Relaxed structures from a DFT study of Si on As's site at the Ga core of the 90° Shockley partial in GaAs (F-43m)

They can include metastable forms and reference structures, such as a clean host or a free molecule. Learned potentials proposed many of the starting structures, and made any amorphous part.

The defect in the dipole's cell (As287Ga288Si, net moment 1 μB), relaxed in r2SCAN:
576
Lattice="19.6274 -19.6999 0.0151 21.968 19.6999 -0.0305 0 0 16.0337" pbc="T T T"
Ga 18.006 -12.711 0.006
Ga 24.921 -12.698 0.011
As 10.98 -10.266 0.01
As 24.886 -10.25 0.013
As 17.969 -10.249 0.011
Ga 20.29 -9.435 0.012
Ga 27.183 -9.431 0.007
As 20.32 -6.975 0.021
As 27.201 -6.985 0.018
Ga 22.64 -6.155 0.02
Ga 29.505 -6.189 0.032
Ga 15.681 -6.13 0.022
As 15.785 -3.666 0.041
As 22.76 -3.695 0.025
As 29.56 -3.736 0.026
Ga 18.157 -2.87 0.037
Ga 25.086 -2.865 0.022
As 3.438 -0.431 0.017
Ga 20.828 0.416 0.032
As 35.453 2.82 -0.012
As 21.137 2.864 0.021
As 14.348 2.987 0.003
Ga 16.634 3.749 0.02
Ga 23.475 3.698 0.018
As 30.604 6.096 0.017
As 16.706 6.184 0.018
As 23.582 6.154 0.009
Ga 32.942 6.945 -0.012
Ga 19.003 6.989 0.009
Ga 25.915 6.963 0.009
As 12.13 9.431 -0.002
As 19.02 9.435 0.006
As 25.945 9.424 -0.003
Ga 14.434 10.207 0.022
Ga 28.271 10.242 0.002
Ga 21.318 10.259 -0.006
As 21.274 12.713 -0.018
As 28.241 12.706 -0.021
Ga 16.691 13.468 -0.019
Ga 23.575 13.533 -0.025
As 18.485 -0.422 0.057
Ga 30.595 3.612 0.069
As 14.411 12.638 0.052
Ga 31.878 -3.02 0.187
Ga 13.773 0.627 0.326
As 32.451 -0.631 0.64
Ga 11.53 0.601 1.407
As 34.728 -0.623 1.716
As 12.149 -3.52 1.924
As 10.993 2.982 1.882
Ga 13.217 3.879 1.939
As 16.992 -16.818 1.998
Ga 19.297 -15.987 2.002
As 19.178 -13.534 2.007
As 26.069 -13.547 2
Ga 14.473 -12.746 2.008
Ga 21.484 -12.717 2.007
As 14.464 -10.262 2.008
As 21.444 -10.261 2.012
As 28.309 -10.26 2.007
Ga 30.611 -9.487 2.015
Ga 9.814 -9.413 2.016
Ga 16.798 -9.433 2.017
Ga 23.748 -9.435 2.016
As 30.599 -7.064 2.026
As 16.831 -6.962 2.03
As 23.774 -6.982 2.02
As 9.814 -6.926 2.001
Ga 19.17 -6.155 2.027
Ga 26.078 -6.16 2.02
Ga 12.145 -6.02 1.965
As 4.985 -3.712 1.995
As 19.292 -3.693 2.04
As 26.18 -3.706 2.024
Ga 35.118 -3.038 1.984
Ga 7.299 -2.874 2.01
Ga 21.637 -2.863 2.028
Ga 28.494 -2.91 2.043
Ga 14.597 -2.831 2.034
As 28.818 -0.457 2.003
As 6.956 -0.42 2.045
As 21.964 -0.416 2.02
Ga 4.602 0.411 2.007
Ga 24.337 0.416 1.98
Ga 39.29 0.429 1.953
As 4.272 2.865 1.984
As 17.704 2.874 2.03
As 24.639 2.864 2.009
Ga 34.157 3.569 1.992
Ga 6.552 3.7 1.964
Ga 20.02 3.697 2.025
Ga 27.02 3.652 2.02
As 27.088 6.123 2.006
As 34.107 6.07 1.985
As 20.125 6.151 2.015
As 13.277 6.283 2.01
Ga 29.439 6.924 2.034
Ga 8.713 7.007 1.965
Ga 15.586 7.01 2.017
Ga 22.436 6.977 2.012
As 15.586 9.438 2.03
As 22.465 9.434 2.002
As 29.458 9.41 2.005
Ga 17.877 10.252 2.009
Ga 24.779 10.251 1.997
As 17.834 12.695 2.001
As 24.742 12.71 1.983
Ga 20.119 13.527 1.989
Ga 27.057 13.529 1.981
As 20.009 15.979 1.969
Ga 22.288 16.815 1.964
As 21.982 19.274 1.963
Ga 32.898 -6.318 2.095
As 15.098 -0.396 2.117
Ga 17.44 0.422 2.088
As 31.719 2.779 2.111
As 32.88 -3.903 2.188
Ga 31.116 0.389 2.392
Si 10.732 -0.321 3.574
Ga 10.896 -2.705 3.923
As 38.093 -0.428 3.894
Ga 8.285 0.449 3.936
Ga 35.702 0.407 3.857
Ga 9.918 3.799 3.916
As 20.462 -16.825 4.002
Ga 22.756 -16 4.002
As 15.679 -13.546 4.007
As 22.634 -13.549 4.009
Ga 18.001 -12.72 4.009
Ga 24.927 -12.729 4.004
As 10.977 -10.276 4.018
As 17.971 -10.26 4.015
As 24.877 -10.281 4.015
Ga 27.166 -9.462 4.012
Ga 13.294 -9.393 4.001
Ga 20.291 -9.443 4.016
As 20.325 -6.985 4.023
As 27.164 -7.029 4.024
As 13.306 -6.899 3.983
Ga 29.465 -6.279 4.029
Ga 22.641 -6.156 4.023
Ga 8.61 -6.117 4.008
Ga 15.663 -6.118 4.033
As 29.486 -3.866 4.039
As 36.24 -3.763 4.019
As 8.568 -3.655 3.997
As 22.761 -3.701 4.024
Ga 3.788 -2.895 4
Ga 18.139 -2.858 4.039
Ga 25.081 -2.87 4.028
As 3.474 -0.437 3.99
As 25.376 -0.423 4.012
Ga 1.15 0.419 3.979
Ga 20.848 0.417 4.046
Ga 27.714 0.364 4.031
As 28.153 2.813 4.045
As 7.694 2.873 3.967
As 21.148 2.865 4.024
As 35.418 2.851 3.981
As 14.29 3.027 3.988
Ga 16.629 3.743 4.028
Ga 23.488 3.69 4.016
Ga 37.755 3.694 3.965
As 23.589 6.15 4.01
As 9.866 6.229 3.968
As 16.695 6.184 4.028
Ga 32.939 6.93 3.999
Ga 12.144 7.045 4.017
Ga 19.001 6.981 4.019
Ga 25.921 6.963 4.007
As 19.018 9.429 4.012
As 25.95 9.428 3.998
As 12.131 9.466 4.021
Ga 14.444 10.21 4.045
Ga 28.278 10.249 4.002
Ga 21.316 10.255 4.007
As 21.273 12.709 3.994
As 28.257 12.719 3.985
Ga 16.689 13.49 4.012
Ga 23.574 13.528 3.988
As 23.458 15.982 3.971
Ga 18.854 16.82 3.966
As 15.751 -3.646 4.051
As 18.484 -0.411 4.108
Ga 14.235 0.622 4.123
Ga 30.571 3.589 4.121
As 30.598 6.08 4.064
As 14.422 12.633 4.076
Ga 31.737 -3.03 4.176
As 31.327 -0.663 4.586
Ga 11.033 0.63 5.714
As 12.144 -3.551 5.942
As 28.918 -0.533 5.938
As 34.835 -0.477 5.926
As 6.992 -0.396 5.914
Ga 39.262 0.42 5.912
As 21.994 19.284 5.941
As 16.972 -16.824 6.001
Ga 19.286 -15.998 6.003
As 19.169 -13.542 6.014
As 26.076 -13.54 6.004
Ga 14.504 -12.709 6.011
Ga 21.478 -12.725 6.013
As 21.436 -10.269 6.021
As 28.315 -10.252 6.014
As 14.478 -10.238 6.001
Ga 30.611 -9.46 6.042
Ga 9.812 -9.42 6.025
Ga 16.809 -9.428 6.017
Ga 23.739 -9.443 6.015
As 16.842 -6.966 6.019
As 23.76 -6.992 6.028
As 30.602 -7.035 6.047
As 9.81 -6.933 6.015
Ga 19.178 -6.159 6.024
Ga 26.063 -6.177 6.027
Ga 12.143 -6.048 5.991
As 5 -3.707 6.003
As 19.299 -3.702 6.026
As 26.147 -3.735 6.038
Ga 7.312 -2.856 5.987
Ga 21.64 -2.872 6.027
Ga 28.434 -2.909 6.011
Ga 35.084 -2.939 6.01
Ga 14.559 -2.8 6.046
As 21.96 -0.424 6.035
Ga 4.638 0.411 5.953
Ga 24.286 0.424 6.02
As 4.286 2.865 5.979
As 17.694 2.88 6.04
As 24.62 2.87 6.026
As 11.001 3.031 5.974
Ga 6.561 3.708 5.973
Ga 20.024 3.691 6.026
Ga 26.985 3.686 6.023
Ga 34.224 3.671 6.025
As 27.074 6.147 6.019
As 34.153 6.138 6.002
As 13.28 6.245 6.021
As 20.127 6.151 6.023
Ga 29.421 6.949 6.043
Ga 8.72 7.013 5.978
Ga 15.585 7.002 6.043
Ga 22.442 6.973 6.016
As 15.587 9.432 6.049
As 22.471 9.433 6.009
As 29.451 9.426 6.015
Ga 17.882 10.24 6.018
Ga 24.786 10.25 6.004
As 17.844 12.681 6.007
As 24.751 12.712 5.992
Ga 20.122 13.536 5.996
Ga 27.067 13.532 5.989
As 20.013 15.992 5.976
Ga 22.296 16.825 5.974
Ga 32.9 -6.273 6.092
Ga 17.3 0.44 6.097
As 31.902 2.794 6.133
Ga 13.283 3.825 6.051
As 32.87 -3.848 6.151
As 14.837 -0.327 6.258
Ga 32.576 0.405 6.358
As 10.278 -0.408 7.779
Ga 10.843 -2.831 7.925
Ga 27.758 0.388 7.91
Ga 35.956 0.392 7.884
As 20.462 -16.827 8.001
Ga 22.756 -16.004 7.998
As 15.684 -13.532 8.018
As 22.64 -13.547 8.01
Ga 18.005 -12.711 8.02
Ga 24.925 -12.699 7.998
As 10.976 -10.272 8.032
As 17.967 -10.251 8.025
As 24.887 -10.251 8.014
Ga 13.303 -9.419 8.007
Ga 20.287 -9.438 8.025
Ga 27.182 -9.427 8.015
As 20.313 -6.98 8.035
As 27.198 -6.983 8.029
As 13.332 -6.939 7.979
Ga 22.631 -6.159 8.032
Ga 29.501 -6.183 8.045
Ga 8.598 -6.133 8.022
Ga 15.68 -6.137 8.019
As 36.236 -3.788 7.996
As 8.515 -3.672 8.015
As 15.787 -3.672 8.008
As 22.74 -3.702 8.039
As 29.547 -3.735 8.035
Ga 3.823 -2.868 8.013
Ga 18.159 -2.874 8.026
Ga 25.057 -2.864 8.028
As 3.555 -0.407 7.999
As 18.499 -0.427 8.039
As 25.386 -0.422 8.016
As 38.25 -0.436 7.955
Ga 1.181 0.418 7.979
Ga 7.958 0.426 7.995
Ga 20.832 0.42 8.018
As 28.152 2.832 8.014
As 35.453 2.824 8.007
As 7.66 2.889 7.991
As 21.141 2.867 8.034
Ga 23.478 3.7 8.028
Ga 37.762 3.71 7.99
Ga 9.89 3.809 8.001
As 30.597 6.076 8.038
As 9.852 6.235 7.987
As 16.726 6.205 8.044
As 23.585 6.157 8.025
Ga 32.932 6.936 8.007
Ga 12.145 7.021 8.028
Ga 19.021 7.003 8.032
Ga 25.916 6.969 8.024
As 12.135 9.443 8.021
As 19.032 9.447 8.025
As 25.948 9.432 8.014
Ga 28.275 10.248 8.019
Ga 21.329 10.27 8.014
As 21.287 12.724 8.001
As 28.249 12.715 8.001
Ga 16.692 13.474 8.006
Ga 23.59 13.546 7.996
As 23.485 16.003 7.98
Ga 18.857 16.801 7.986
As 14.387 3.031 8.056
Ga 30.564 3.58 8.088
Ga 16.668 3.774 8.056
Ga 14.436 10.226 8.055
As 14.407 12.659 8.085
Ga 31.857 -3.009 8.207
Ga 13.878 0.667 8.388
As 32.406 -0.619 8.677
Ga 11.665 0.634 9.466
As 34.706 -0.61 9.732
As 12.242 -3.587 9.89
As 22.015 19.279 9.948
As 17.001 -16.815 10.008
Ga 19.306 -15.986 10.01
As 19.181 -13.533 10.018
As 26.055 -13.504 10.001
Ga 14.47 -12.748 10.023
Ga 21.487 -12.718 10.016
As 14.46 -10.262 10.02
As 21.442 -10.262 10.025
As 28.306 -10.24 10.019
Ga 30.614 -9.485 10.035
Ga 9.815 -9.406 10.038
Ga 16.794 -9.432 10.03
Ga 23.745 -9.44 10.024
As 30.602 -7.064 10.035
As 16.823 -6.96 10.04
As 23.765 -6.987 10.032
As 9.826 -6.912 10.024
Ga 19.162 -6.154 10.039
Ga 26.068 -6.166 10.03
Ga 12.174 -6.07 9.967
As 5.034 -3.675 10.025
As 19.274 -3.692 10.05
As 26.153 -3.714 10.031
Ga 35.101 -3.023 10.007
Ga 21.616 -2.866 10.04
Ga 28.46 -2.919 10.037
Ga 14.675 -2.817 10.018
As 28.732 -0.462 9.972
As 21.901 -0.414 10.047
Ga 4.683 0.419 10.032
Ga 24.247 0.424 10.005
Ga 39.32 0.435 9.957
As 4.254 2.866 9.997
As 24.622 2.868 10.032
As 10.985 2.958 9.971
Ga 34.154 3.562 10.01
Ga 20.032 3.7 10.046
Ga 27.001 3.668 10.03
Ga 6.5 3.758 9.97
Ga 13.226 3.85 10.028
As 27.082 6.137 10.028
As 34.102 6.064 10.002
As 20.137 6.155 10.035
As 13.28 6.263 10.044
Ga 29.436 6.926 10.048
Ga 8.704 7.035 9.982
Ga 15.586 7.002 10.047
Ga 22.445 6.986 10.03
As 22.477 9.444 10.02
As 29.462 9.417 10.023
Ga 17.879 10.249 10.03
Ga 24.792 10.269 10.017
As 17.839 12.694 10.019
As 24.765 12.73 10.004
Ga 20.124 13.528 10.006
Ga 27.083 13.563 10.006
As 20.018 15.98 9.987
Ga 22.297 16.819 9.979
Ga 32.889 -6.287 10.129
Ga 7.355 -2.801 10.053
As 15.218 -0.406 10.123
As 7.073 -0.339 10.138
Ga 17.501 0.415 10.085
As 31.702 2.756 10.139
As 17.73 2.871 10.052
As 15.589 9.433 10.051
As 32.85 -3.86 10.233
Ga 30.998 0.381 10.417
As 11.785 -0.384 11.719
Ga 11.178 -2.773 11.944
As 38.107 -0.425 11.894
Ga 27.631 0.393 11.95
Ga 35.716 0.412 11.854
As 20.452 -16.825 12.016
Ga 22.741 -15.996 12.02
As 15.682 -13.54 12.022
As 22.626 -13.546 12.024
Ga 18.005 -12.716 12.023
Ga 24.914 -12.72 12.023
As 10.98 -10.275 12.035
As 17.968 -10.254 12.031
As 24.867 -10.276 12.031
Ga 27.156 -9.464 12.028
Ga 13.301 -9.397 12.022
Ga 20.29 -9.44 12.031
As 20.316 -6.981 12.04
As 27.152 -7.035 12.036
As 13.317 -6.908 12.009
Ga 29.461 -6.321 12.038
Ga 22.634 -6.16 12.038
Ga 8.671 -6.019 12.031
As 29.448 -3.911 12.025
As 36.241 -3.761 12.027
As 22.741 -3.702 12.042
As 8.695 -3.508 12.028
Ga 3.79 -2.884 12.013
Ga 25.06 -2.876 12.034
As 3.462 -0.426 11.98
As 25.318 -0.423 12.024
Ga 1.146 0.42 11.977
As 14.295 2.873 12.002
As 35.429 2.854 11.992
As 7.582 3.002 11.995
Ga 16.589 3.689 12.045
Ga 23.485 3.703 12.037
Ga 37.766 3.7 11.977
Ga 9.852 3.835 11.976
As 16.689 6.141 12.044
As 23.596 6.164 12.032
As 9.848 6.259 11.977
Ga 32.94 6.931 12.015
Ga 12.139 7.039 12.041
Ga 18.989 6.964 12.036
Ga 25.927 6.985 12.028
As 19.016 9.414 12.028
As 12.13 9.461 12.04
As 25.969 9.455 12.018
Ga 21.314 10.249 12.023
Ga 28.302 10.289 12.018
As 21.276 12.704 12.01
As 28.305 12.774 12.004
Ga 16.691 13.49 12.027
Ga 23.576 13.529 12.003
As 23.462 15.983 11.986
Ga 18.856 16.822 11.977
Ga 15.669 -6.112 12.051
As 15.761 -3.643 12.074
Ga 18.142 -2.853 12.062
As 18.487 -0.408 12.143
Ga 14.072 0.398 12.118
Ga 20.832 0.419 12.088
As 28.141 2.82 12.055
As 21.151 2.868 12.05
Ga 30.569 3.595 12.137
As 30.596 6.085 12.08
Ga 14.442 10.206 12.06
As 14.425 12.631 12.088
Ga 31.662 -3.042 12.238
Ga 8.098 0.613 12.24
As 31.142 -0.639 12.75
Ga 10.307 0.612 13.345
As 28.857 -0.617 13.806
As 34.806 -0.476 13.903
Ga 39.259 0.42 13.918
As 10.944 2.932 13.935
As 21.984 19.283 13.944
As 16.971 -16.823 14.017
Ga 19.284 -15.996 14.022
As 19.168 -13.539 14.031
As 26.05 -13.506 14.041
Ga 14.511 -12.702 14.03
Ga 21.477 -12.724 14.033
As 21.433 -10.268 14.039
As 14.481 -10.231 14.027
As 28.307 -10.243 14.032
Ga 9.815 -9.41 14.037
Ga 16.812 -9.42 14.038
Ga 23.737 -9.45 14.04
As 16.84 -6.956 14.046
As 23.753 -6.998 14.046
As 9.823 -6.919 14.033
Ga 19.177 -6.151 14.048
Ga 26.058 -6.197 14.046
Ga 12.164 -6.062 14.031
As 26.122 -3.752 14.047
As 4.995 -3.714 14.01
As 12.211 -3.575 14.038
Ga 28.426 -3.02 14.017
Ga 35.083 -2.939 14.013
Ga 7.298 -2.828 14.001
As 6.749 -0.415 14.009
Ga 4.475 0.41 14.022
As 4.24 2.872 14.012
As 24.616 2.876 14.048
Ga 13.229 3.729 14.002
Ga 20.013 3.687 14.048
Ga 26.979 3.688 14.035
Ga 34.242 3.68 14.037
Ga 6.5 3.755 14.024
As 20.124 6.145 14.042
As 34.16 6.144 14.016
As 13.259 6.175 14.024
As 27.077 6.15 14.036
Ga 8.705 7.025 13.993
Ga 15.559 6.964 14.044
Ga 22.436 6.973 14.034
As 22.469 9.43 14.027
As 29.455 9.437 14.03
Ga 17.871 10.224 14.029
Ga 24.784 10.25 14.021
As 17.84 12.668 14.018
As 24.748 12.708 14.007
Ga 20.117 13.528 14.008
Ga 27.063 13.532 14
As 20.008 15.985 13.986
Ga 22.287 16.822 13.983
Ga 30.608 -9.464 14.057
As 30.601 -7.04 14.064
Ga 32.9 -6.284 14.1
As 19.294 -3.694 14.059
Ga 21.637 -2.869 14.055
Ga 14.613 -2.781 14.099
As 21.959 -0.42 14.076
Ga 17.288 0.422 14.138
Ga 24.289 0.43 14.055
As 31.915 2.815 14.146
As 17.693 2.863 14.057
Ga 29.422 6.96 14.057
As 15.578 9.401 14.056
As 32.871 -3.855 14.161
As 14.893 -0.33 14.286
Ga 32.567 0.428 14.414
As 10.196 -0.372 15.632
Ga 10.8 -2.764 15.938
Ga 35.939 0.382 15.879
Ga 9.864 3.791 15.937
As 20.447 -16.827 16.03
Ga 22.74 -15.998 16.033
As 15.685 -13.533 16.037
As 22.633 -13.543 16.038
Ga 13.306 -9.409 16.037
As 13.332 -6.928 16.029
Ga 8.589 -6.138 16.033
As 36.239 -3.792 15.998
As 8.499 -3.681 16.017
Ga 3.792 -2.886 16.018
As 25.5 -0.424 15.99
As 38.243 -0.435 15.96
Ga 1.104 0.413 16.018
Ga 7.895 0.366 15.989
Ga 27.903 0.407 15.971
As 28.188 2.849 16.014
As 7.641 2.853 15.988
Ga 37.762 3.707 16.007
As 9.84 6.22 15.987
Ga 12.134 7.005 16.016
As 23.46 15.988 15.99
Ga 18.858 16.8 15.994
